Relaxed structures from a DFT study of an adatom of O on free-standing monolayer MoSi2N4

They can include metastable forms and reference structures, such as a clean host or a free molecule. Learned potentials proposed many of the starting structures, and made any amorphous part.

A slab (Mo36N144OSi72, charge +2), relaxed in r2SCAN+rVV10:
253
Lattice="17.3378 0 0 -8.6689 15.015 0 0 0 23" pbc="T T F"
N 1.443 0.833 6.905
N 4.333 0.835 6.908
N 7.224 0.835 6.906
N 10.115 0.835 6.907
N 13.005 0.833 6.905
N 15.893 0.842 6.88
N 0 3.34 6.901
N 2.889 3.336 6.906
N 5.779 3.337 6.906
N 8.669 3.337 6.906
N 11.558 3.336 6.906
N 14.448 3.34 6.901
N -1.445 5.842 6.902
N 1.445 5.84 6.904
N 4.335 5.839 6.907
N 7.224 5.839 6.906
N 10.113 5.839 6.907
N 13.003 5.84 6.905
N -2.89 8.342 6.904
N -0.001 8.342 6.904
N 2.89 8.342 6.905
N 5.78 8.343 6.907
N 8.668 8.343 6.908
N 11.558 8.342 6.906
N -4.333 10.844 6.904
N -1.445 10.844 6.904
N 1.443 10.843 6.903
N 4.333 10.843 6.903
N 7.224 10.847 6.906
N 10.115 10.843 6.905
N -5.778 13.346 6.904
N -2.89 13.347 6.906
N -0.001 13.347 6.906
N 2.887 13.346 6.903
N 5.773 13.344 6.882
N 8.675 13.343 6.883
Si 7.224 14.182 7.339
Si -0.002 1.671 7.379
Si 2.887 1.668 7.387
Si 5.779 1.669 7.386
Si 8.669 1.669 7.386
Si 11.56 1.668 7.387
Si 14.45 1.671 7.379
Si -1.445 4.174 7.382
Si 1.445 4.172 7.384
Si 4.334 4.17 7.386
Si 7.224 4.171 7.386
Si 10.114 4.17 7.386
Si 13.003 4.172 7.384
Si -2.89 6.674 7.384
Si 0 6.674 7.384
Si 2.89 6.674 7.385
Si 5.78 6.674 7.386
Si 8.668 6.674 7.387
Si 11.558 6.674 7.386
Si -4.334 9.176 7.385
Si -1.445 9.176 7.384
Si 1.444 9.176 7.384
Si 4.334 9.176 7.386
Si 7.224 9.178 7.387
Si 10.114 9.176 7.387
Si -5.778 11.677 7.384
Si -2.889 11.678 7.385
Si -0.001 11.678 7.384
Si 2.887 11.677 7.383
Si 5.777 11.68 7.38
Si 8.671 11.68 7.382
Si -7.224 14.178 7.381
Si -4.335 14.181 7.386
Si -1.445 14.182 7.386
Si 1.444 14.181 7.385
Si 4.334 14.178 7.381
N -0.004 1.679 9.124
N 2.88 1.664 9.131
N 5.777 1.669 9.13
N 8.671 1.669 9.13
N 11.567 1.664 9.131
N 14.451 1.679 9.125
N -1.445 4.177 9.124
N 1.444 4.172 9.127
N 4.334 4.168 9.129
N 7.224 4.171 9.13
N 10.113 4.168 9.129
N 13.003 4.173 9.127
N -2.891 6.675 9.127
N 0 6.675 9.127
N 2.89 6.672 9.128
N 5.781 6.675 9.13
N 8.667 6.675 9.13
N 11.557 6.672 9.129
N -4.334 9.175 9.128
N -1.445 9.176 9.128
N 1.443 9.175 9.127
N 4.333 9.176 9.129
N 7.224 9.184 9.131
N 10.114 9.176 9.13
N -5.774 11.675 9.126
N -2.888 11.677 9.129
N -0.003 11.678 9.128
N 2.883 11.675 9.125
N 5.77 11.679 9.127
N 8.677 11.679 9.128
N -7.218 14.17 9.129
N -4.335 14.18 9.129
N -1.445 14.183 9.129
N 1.444 14.18 9.128
N 4.326 14.17 9.128
N 7.224 14.182 9.071
Mo 5.776 0 10.367
Mo 8.671 0 10.367
Mo -1.445 2.513 10.364
Mo 1.438 2.507 10.367
Mo 4.332 2.499 10.368
Mo 7.224 2.505 10.368
Mo 10.115 2.5 10.368
Mo 13.009 2.508 10.368
Mo -2.892 5.007 10.365
Mo 0.001 5.007 10.365
Mo 2.89 5.006 10.366
Mo 5.777 5.004 10.367
Mo 8.67 5.003 10.368
Mo 11.558 5.005 10.367
Mo -1.445 7.51 10.366
Mo 1.444 7.505 10.366
Mo 4.336 7.506 10.366
Mo 7.224 7.513 10.368
Mo 10.11 7.507 10.367
Mo 13.003 7.505 10.367
Mo -5.777 10.01 10.367
Mo -2.893 10.009 10.367
Mo 0.002 10.008 10.367
Mo 2.887 10.01 10.366
Mo 5.774 10.013 10.368
Mo 8.673 10.014 10.369
Mo -7.215 12.506 10.369
Mo -4.331 12.51 10.367
Mo -1.445 12.518 10.367
Mo 1.44 12.51 10.366
Mo 4.324 12.506 10.367
Mo 7.223 12.527 10.362
Mo -5.78 15.008 10.369
Mo 2.889 15.008 10.369
Mo 5.796 15.01 10.358
Mo 8.651 15.011 10.358
N 7.223 14.188 11.44
N -0.011 1.671 11.6
N 2.88 1.664 11.606
N 5.777 1.668 11.605
N 8.67 1.668 11.605
N 11.567 1.663 11.606
N 14.458 1.671 11.6
N -1.445 4.177 11.602
N 1.443 4.173 11.602
N 4.333 4.169 11.604
N 7.224 4.171 11.605
N 10.114 4.169 11.605
N 13.004 4.173 11.603
N -2.89 6.674 11.604
N 0 6.674 11.604
N 2.89 6.672 11.604
N 5.779 6.675 11.605
N 8.667 6.675 11.605
N 11.557 6.672 11.605
N -4.334 9.175 11.605
N -1.445 9.175 11.604
N 1.443 9.175 11.604
N 4.332 9.175 11.602
N 7.223 9.184 11.607
N 10.115 9.175 11.603
N -5.774 11.674 11.605
N -2.889 11.677 11.604
N -0.002 11.677 11.604
N 2.883 11.674 11.604
N 5.767 11.687 11.603
N 8.68 11.688 11.605
N -7.225 14.164 11.604
N -4.334 14.179 11.604
N -1.445 14.182 11.605
N 1.443 14.179 11.603
N 4.333 14.164 11.602
Si 1.438 4.162 13.35
Si 2.889 6.673 13.35
Si 4.337 9.184 13.349
Si -0.024 1.633 13.359
Si 14.472 1.633 13.359
Si 2.878 1.661 13.354
Si 5.776 1.666 13.351
Si 8.671 1.666 13.351
Si 11.569 1.661 13.354
Si -1.445 4.16 13.351
Si 4.331 4.168 13.35
Si 7.224 4.171 13.351
Si 10.117 4.168 13.351
Si 13.009 4.162 13.35
Si -2.889 6.67 13.351
Si -0.001 6.669 13.35
Si 5.779 6.676 13.351
Si 8.668 6.676 13.351
Si 11.559 6.673 13.351
Si -4.337 9.176 13.352
Si -1.445 9.175 13.351
Si 1.447 9.176 13.351
Si 7.224 9.188 13.354
Si 10.109 9.184 13.35
Si -5.788 11.682 13.354
Si -2.892 11.679 13.351
Si 0.002 11.678 13.351
Si 2.897 11.682 13.353
Si 5.794 11.716 13.363
Si 8.652 11.717 13.365
Si -7.267 14.174 13.364
Si -4.345 14.179 13.351
Si -1.445 14.18 13.351
Si 1.454 14.179 13.35
Si 4.375 14.174 13.362
N 1.437 0.829 13.826
N 4.331 0.833 13.825
N 7.224 0.834 13.826
N 10.117 0.833 13.825
N 13.01 0.829 13.825
N -0.001 3.324 13.814
N 2.887 3.333 13.825
N 5.778 3.336 13.826
N 8.669 3.336 13.826
N 11.56 3.333 13.825
N 14.449 3.324 13.814
N -1.445 5.834 13.826
N 1.444 5.835 13.824
N 4.334 5.838 13.825
N 7.224 5.839 13.827
N 10.113 5.838 13.826
N 13.003 5.835 13.825
N -2.891 8.34 13.826
N 0 8.34 13.826
N 2.892 8.342 13.824
N 5.78 8.344 13.825
N 8.667 8.344 13.825
N 11.555 8.342 13.825
N -4.338 10.845 13.827
N -1.445 10.844 13.827
N 1.447 10.845 13.826
N 4.342 10.849 13.815
N 10.105 10.849 13.816
N 7.223 10.852 13.827
N -2.893 13.348 13.825
N 0.002 13.347 13.824
N -5.789 13.35 13.816
N 2.898 13.35 13.815
N 15.893 0.82 13.864
N 5.784 13.348 13.872
N 8.662 13.349 13.88
Si 7.22 14.179 14.571
O 7.196 14.198 16.12

A slab (Mo36N144OSi72, charge +2, net moment 2 μB), relaxed in r2SCAN+rVV10:
253
Lattice="17.3378 0 0 -8.6689 15.015 0 0 0 23" pbc="T T F"
N 1.443 0.833 7.471
N 4.335 0.834 7.459
N 7.225 0.834 7.459
N 10.115 0.834 7.465
N 13.005 0.833 7.473
N 15.893 0.831 7.481
N -0.001 3.334 7.468
N 2.89 3.337 7.459
N 5.78 3.337 7.46
N 8.67 3.337 7.46
N 11.56 3.336 7.465
N 14.449 3.333 7.474
N -1.445 5.837 7.465
N 1.444 5.839 7.463
N 4.335 5.84 7.459
N 7.225 5.84 7.46
N 10.114 5.839 7.465
N 13.003 5.838 7.465
N -2.891 8.341 7.467
N 0 8.342 7.463
N 2.89 8.343 7.462
N 5.78 8.343 7.465
N 8.669 8.343 7.465
N 11.557 8.342 7.465
N -4.337 10.845 7.465
N -1.445 10.844 7.463
N 1.446 10.845 7.465
N 4.337 10.847 7.469
N 7.224 10.847 7.473
N 10.11 10.847 7.474
N -5.782 13.348 7.468
N -2.89 13.346 7.463
N 0.001 13.346 7.461
N 2.893 13.348 7.469
N 5.782 13.349 7.484
N 8.666 13.348 7.481
Si 2.89 1.669 7.941
Si 5.78 1.668 7.938
Si 8.669 1.669 7.94
Si 11.56 1.668 7.946
Si -1.444 4.169 7.948
Si 1.445 4.17 7.942
Si 4.335 4.172 7.938
Si 7.225 4.172 7.939
Si 10.114 4.17 7.943
Si 13.004 4.17 7.947
Si -2.89 6.672 7.945
Si -0.001 6.673 7.943
Si 2.89 6.674 7.94
Si 5.78 6.674 7.941
Si 8.669 6.674 7.943
Si 11.559 6.674 7.945
Si -4.336 9.176 7.945
Si -1.445 9.176 7.944
Si 1.445 9.176 7.943
Si 4.335 9.177 7.943
Si 7.225 9.177 7.946
Si 10.113 9.177 7.947
Si -5.781 11.68 7.948
Si -2.891 11.678 7.943
Si 0 11.678 7.943
Si 2.891 11.679 7.945
Si -4.335 14.181 7.942
Si -1.444 14.181 7.94
Si 1.446 14.181 7.943
Si 0 1.667 7.955
Si 14.449 1.665 7.959
Si 5.781 11.68 7.957
Si 8.667 11.681 7.959
Si -7.226 14.182 7.955
Si 4.336 14.182 7.957
Si 7.225 14.181 7.97
N -0.005 1.666 9.697
N 2.895 1.672 9.683
N 5.781 1.665 9.681
N 8.667 1.671 9.683
N 11.562 1.669 9.689
N 14.451 1.657 9.702
N -1.442 4.171 9.691
N 1.445 4.168 9.684
N 4.333 4.174 9.681
N 7.229 4.174 9.682
N 10.115 4.167 9.685
N 13.001 4.171 9.69
N -2.89 6.669 9.688
N -0.004 6.675 9.686
N 2.892 6.676 9.683
N 5.78 6.67 9.683
N 8.666 6.676 9.685
N 11.562 6.675 9.687
N -4.339 9.178 9.688
N -1.442 9.177 9.687
N 1.444 9.172 9.686
N 4.331 9.177 9.686
N 7.227 9.179 9.689
N 10.112 9.174 9.69
N -5.777 11.681 9.691
N -2.89 11.674 9.686
N -0.004 11.68 9.686
N 2.891 11.679 9.688
N 5.781 11.679 9.7
N 8.661 11.687 9.702
N -7.229 14.178 9.697
N -4.337 14.183 9.684
N -1.442 14.182 9.683
N 1.444 14.178 9.686
N 4.336 14.183 9.7
N 7.229 14.184 9.718
Mo 2.891 0.004 10.926
Mo 5.781 -0.001 10.924
Mo 8.668 0.002 10.925
Mo 11.552 0.002 10.93
Mo -1.445 2.505 10.936
Mo 1.449 2.502 10.926
Mo 4.339 2.505 10.923
Mo 7.223 2.505 10.924
Mo 10.113 2.501 10.928
Mo 13.005 2.502 10.934
Mo -2.889 5.002 10.931
Mo 0.003 5.007 10.929
Mo 2.89 5.007 10.924
Mo 5.781 5.003 10.924
Mo 8.671 5.006 10.926
Mo 11.557 5.006 10.929
Mo -4.333 7.509 10.929
Mo -1.447 7.508 10.929
Mo 1.444 7.504 10.927
Mo 4.336 7.506 10.925
Mo 7.223 7.508 10.928
Mo 10.113 7.505 10.929
Mo -5.781 10.012 10.931
Mo -2.89 10.008 10.929
Mo 0.001 10.01 10.928
Mo 2.886 10.009 10.929
Mo 5.777 10.004 10.93
Mo 8.67 10.012 10.934
Mo -7.222 12.511 10.936
Mo -4.332 12.514 10.929
Mo -1.448 12.514 10.927
Mo 1.442 12.51 10.929
Mo 4.33 12.51 10.93
Mo -0.001 0 10.958
Mo 7.224 12.524 10.96
Mo 5.789 15.009 10.96
N 0.009 1.683 12.169
N 2.9 1.674 12.166
N 5.781 1.666 12.165
N 8.664 1.672 12.167
N 11.558 1.671 12.174
N 14.446 1.67 12.181
N -1.44 4.175 12.175
N 1.45 4.17 12.167
N 4.334 4.174 12.165
N 7.228 4.173 12.167
N 10.113 4.168 12.17
N 12.998 4.174 12.173
N -2.89 6.67 12.172
N -0.003 6.675 12.171
N 2.893 6.673 12.167
N 5.779 6.667 12.168
N 8.666 6.674 12.17
N 11.561 6.675 12.171
N -4.338 9.177 12.172
N -1.442 9.177 12.171
N 1.443 9.17 12.171
N 4.327 9.169 12.17
N 7.226 9.174 12.174
N 10.114 9.17 12.173
N -5.773 11.68 12.175
N -2.89 11.675 12.171
N -0.006 11.68 12.171
N 2.888 11.677 12.174
N 5.767 11.669 12.172
N 8.669 11.676 12.181
N -7.207 14.181 12.17
N -4.333 14.186 12.167
N -1.443 14.184 12.167
N 1.436 14.178 12.17
N 4.32 14.175 12.171
N 7.232 14.186 12.255
Si 0.018 1.691 13.907
Si 2.898 1.673 13.909
Si 5.781 1.67 13.908
Si 8.665 1.672 13.91
Si 11.552 1.678 13.917
Si 14.459 1.677 13.922
Si -1.442 4.175 13.919
Si 1.451 4.177 13.91
Si 4.337 4.171 13.908
Si 7.225 4.171 13.909
Si 10.112 4.173 13.912
Si 13.003 4.175 13.915
Si -2.89 6.673 13.915
Si -0.002 6.673 13.914
Si 2.887 6.666 13.909
Si 5.78 6.668 13.91
Si 8.67 6.671 13.912
Si 11.559 6.674 13.913
Si 4.32 9.149 13.912
Si -4.335 9.175 13.915
Si -1.448 9.174 13.914
Si 1.438 9.17 13.913
Si 7.229 9.165 13.917
Si 10.117 9.173 13.915
Si 5.761 11.584 13.884
Si -5.775 11.679 13.919
Si -2.891 11.677 13.914
Si -0.009 11.675 13.913
Si 2.875 11.67 13.915
Si 8.682 11.683 13.922
Si -7.196 14.185 13.907
Si -4.326 14.183 13.91
Si -1.452 14.182 13.909
Si 1.414 14.182 13.912
Si 4.244 14.212 13.884
Si 7.258 14.201 14.118
N 5.675 13.286 14.315
N 1.457 0.841 14.385
N 4.34 0.837 14.389
N 7.223 0.835 14.39
N 10.108 0.836 14.391
N 12.999 0.837 14.398
N 15.918 0.902 14.395
N 2.895 3.341 14.389
N 5.781 3.338 14.387
N 8.668 3.338 14.392
N 11.557 3.341 14.397
N 14.445 3.347 14.397
N 0.011 3.355 14.394
N -1.446 5.842 14.396
N 1.444 5.841 14.391
N 4.335 5.838 14.39
N 7.225 5.838 14.392
N 10.114 5.839 14.392
N 13.002 5.842 14.395
N -2.891 8.341 14.393
N -0.005 8.34 14.395
N 2.878 8.329 14.395
N 5.777 8.335 14.391
N 8.672 8.338 14.397
N 11.56 8.339 14.395
N -4.332 10.842 14.396
N -1.449 10.841 14.395
N 1.434 10.838 14.395
N 4.311 10.811 14.399
N 7.225 10.839 14.399
N 10.121 10.837 14.397
N -5.759 13.347 14.394
N -2.888 13.345 14.391
N -0.017 13.343 14.395
N 2.849 13.343 14.399
N 8.74 13.335 14.395
O 6.401 13.707 15.541

A slab (Mo36N144OSi72, charge +1, net moment 1 μB), relaxed in r2SCAN+rVV10:
253
Lattice="17.3378 0 0 -8.6689 15.015 0 0 0 23" pbc="T T F"
N 15.893 0.841 6.946
N 5.773 13.343 6.946
N 8.675 13.343 6.946
N 1.444 0.833 6.969
N 4.333 0.834 6.971
N 7.224 0.835 6.969
N 10.115 0.834 6.971
N 13.004 0.833 6.969
N 0 3.338 6.966
N 2.889 3.335 6.97
N 5.779 3.336 6.968
N 8.669 3.336 6.968
N 11.559 3.335 6.97
N 14.448 3.338 6.966
N -1.445 5.84 6.963
N 1.445 5.839 6.967
N 4.335 5.838 6.967
N 7.224 5.838 6.967
N 10.113 5.838 6.967
N 13.003 5.839 6.967
N -2.89 8.342 6.963
N 0 8.342 6.963
N 2.89 8.341 6.967
N 5.78 8.342 6.969
N 8.668 8.342 6.969
N 11.558 8.341 6.967
N -4.334 10.844 6.964
N -1.445 10.844 6.964
N 1.444 10.844 6.964
N 4.333 10.843 6.967
N 7.224 10.845 6.968
N 10.115 10.843 6.967
N -5.778 13.346 6.968
N -2.89 13.347 6.968
N 0 13.347 6.968
N 2.888 13.346 6.968
Si 7.224 14.181 7.412
Si -0.002 1.669 7.452
Si 2.888 1.667 7.458
Si 5.779 1.668 7.457
Si 8.669 1.668 7.457
Si 11.56 1.667 7.458
Si 14.45 1.669 7.452
Si -1.445 4.173 7.452
Si 1.445 4.171 7.455
Si 4.335 4.17 7.456
Si 7.224 4.17 7.456
Si 10.113 4.17 7.456
Si 13.003 4.171 7.455
Si -2.89 6.674 7.453
Si 0 6.674 7.453
Si 2.89 6.673 7.455
Si 5.78 6.673 7.456
Si 8.668 6.673 7.456
Si 11.558 6.673 7.455
Si -4.334 9.176 7.453
Si -1.445 9.176 7.452
Si 1.444 9.175 7.453
Si 4.334 9.175 7.455
Si 7.224 9.177 7.456
Si 10.114 9.175 7.455
Si -5.778 11.677 7.453
Si -2.889 11.678 7.454
Si -0.001 11.678 7.454
Si 2.888 11.677 7.453
Si 5.778 11.679 7.452
Si 8.67 11.679 7.452
Si -7.225 14.179 7.453
Si -4.334 14.181 7.457
Si -1.445 14.181 7.456
Si 1.444 14.181 7.457
Si 4.335 14.179 7.453
N 7.224 14.181 9.141
N -0.004 1.674 9.193
N 2.885 1.665 9.198
N 5.778 1.668 9.195
N 8.67 1.668 9.195
N 11.563 1.665 9.198
N 14.452 1.674 9.193
N -1.445 4.177 9.191
N 1.444 4.171 9.195
N 4.334 4.169 9.194
N 7.224 4.17 9.194
N 10.114 4.169 9.194
N 13.003 4.171 9.195
N -2.89 6.676 9.191
N 0 6.676 9.191
N 2.89 6.673 9.192
N 5.78 6.673 9.194
N 8.668 6.673 9.194
N 11.558 6.673 9.192
N -4.333 9.175 9.191
N -1.445 9.176 9.191
N 1.443 9.175 9.191
N 4.333 9.176 9.195
N 7.224 9.18 9.196
N 10.115 9.176 9.195
N -5.775 11.676 9.192
N -2.888 11.677 9.192
N -0.002 11.677 9.192
N 2.885 11.676 9.192
N 5.773 11.679 9.193
N 8.675 11.679 9.193
N -7.222 14.175 9.194
N -4.335 14.18 9.197
N -1.445 14.181 9.194
N 1.445 14.18 9.197
N 4.332 14.175 9.194
Mo 5.78 -0.001 10.436
Mo 8.668 -0.001 10.436
Mo -1.445 2.513 10.431
Mo 1.439 2.506 10.435
Mo 4.33 2.5 10.437
Mo 7.224 2.502 10.437
Mo 10.117 2.5 10.437
Mo 13.009 2.506 10.435
Mo -2.89 5.009 10.433
Mo 0 5.009 10.433
Mo 2.89 5.006 10.434
Mo 5.779 5.005 10.436
Mo 8.669 5.005 10.436
Mo 11.557 5.006 10.434
Mo -4.333 7.508 10.433
Mo -1.445 7.51 10.433
Mo 1.443 7.508 10.433
Mo 4.334 7.506 10.434
Mo 7.224 7.511 10.435
Mo 10.114 7.506 10.434
Mo -5.776 10.008 10.433
Mo -2.888 10.009 10.433
Mo -0.002 10.009 10.434
Mo 2.886 10.008 10.433
Mo 5.774 10.013 10.434
Mo 8.674 10.013 10.434
Mo -7.217 12.507 10.433
Mo -4.331 12.51 10.434
Mo -1.445 12.511 10.435
Mo 1.442 12.51 10.434
Mo 4.327 12.507 10.433
Mo 7.224 12.535 10.423
Mo -5.782 15.008 10.438
Mo 2.892 15.008 10.438
Mo 5.799 15.003 10.424
Mo 8.649 15.003 10.424
N 7.224 14.181 11.544
N -0.014 1.667 11.67
N 2.883 1.665 11.676
N 5.778 1.667 11.678
N 8.67 1.667 11.678
N 11.565 1.665 11.676
N 14.462 1.667 11.67
N -1.445 4.178 11.671
N 1.444 4.174 11.671
N 4.333 4.17 11.677
N 7.224 4.17 11.677
N 10.115 4.17 11.677
N 13.003 4.174 11.671
N -2.889 6.676 11.675
N 0 6.676 11.675
N 2.89 6.674 11.675
N 5.779 6.674 11.676
N 8.669 6.674 11.676
N 11.558 6.674 11.675
N -4.333 9.175 11.675
N -1.445 9.176 11.676
N 1.443 9.175 11.675
N 4.333 9.175 11.671
N 7.224 9.182 11.674
N 10.115 9.175 11.67
N -5.774 11.675 11.672
N -2.888 11.677 11.676
N -0.002 11.677 11.676
N 2.884 11.675 11.672
N 5.776 11.69 11.67
N 8.672 11.69 11.67
N -7.237 14.169 11.676
N -4.334 14.179 11.673
N -1.445 14.18 11.677
N 1.444 14.179 11.673
N 4.347 14.169 11.676
Si -0.004 1.655 13.407
Si 2.884 1.664 13.417
Si 5.777 1.667 13.417
Si 8.67 1.667 13.417
Si 11.564 1.664 13.417
Si 14.452 1.655 13.407
Si -1.445 4.168 13.413
Si 1.443 4.169 13.412
Si 4.333 4.17 13.416
Si 7.224 4.17 13.417
Si 10.115 4.17 13.416
Si 13.005 4.169 13.412
Si -2.89 6.673 13.414
Si 0 6.673 13.414
Si 2.89 6.674 13.414
Si 5.779 6.674 13.415
Si 8.668 6.674 13.415
Si 11.558 6.674 13.414
Si -4.336 9.177 13.415
Si -1.445 9.177 13.415
Si 1.446 9.177 13.415
Si 4.337 9.181 13.411
Si 7.224 9.181 13.415
Si 10.111 9.181 13.411
Si -5.785 11.681 13.414
Si -2.892 11.679 13.415
Si 0.002 11.679 13.415
Si 2.895 11.681 13.414
Si 5.794 11.7 13.409
Si 8.654 11.7 13.409
Si -7.256 14.177 13.419
Si -4.342 14.179 13.414
Si -1.445 14.18 13.416
Si 1.452 14.179 13.414
Si 4.366 14.177 13.419
N 1.437 0.831 13.901
N 4.331 0.833 13.901
N 7.224 0.834 13.903
N 10.117 0.833 13.901
N 13.01 0.831 13.901
N 15.893 0.849 13.928
N 0 3.332 13.888
N 2.887 3.334 13.9
N 5.778 3.336 13.903
N 8.669 3.336 13.903
N 11.56 3.334 13.9
N 14.447 3.332 13.888
N -1.445 5.838 13.9
N 1.445 5.838 13.899
N 4.334 5.839 13.902
N 7.224 5.839 13.903
N 10.113 5.839 13.902
N 13.003 5.838 13.899
N -2.891 8.342 13.901
N 0.001 8.342 13.901
N 2.892 8.344 13.899
N 5.78 8.344 13.899
N 8.668 8.344 13.899
N 11.555 8.344 13.899
N -4.338 10.846 13.901
N -1.445 10.845 13.902
N 1.448 10.846 13.901
N 4.343 10.849 13.887
N 7.224 10.848 13.9
N 10.105 10.849 13.887
N -5.79 13.35 13.89
N -2.893 13.348 13.9
N 0.003 13.348 13.9
N 2.9 13.35 13.89
N 5.781 13.336 13.963
N 8.667 13.336 13.963
Si 7.224 14.197 14.463
O 7.224 14.519 16.054
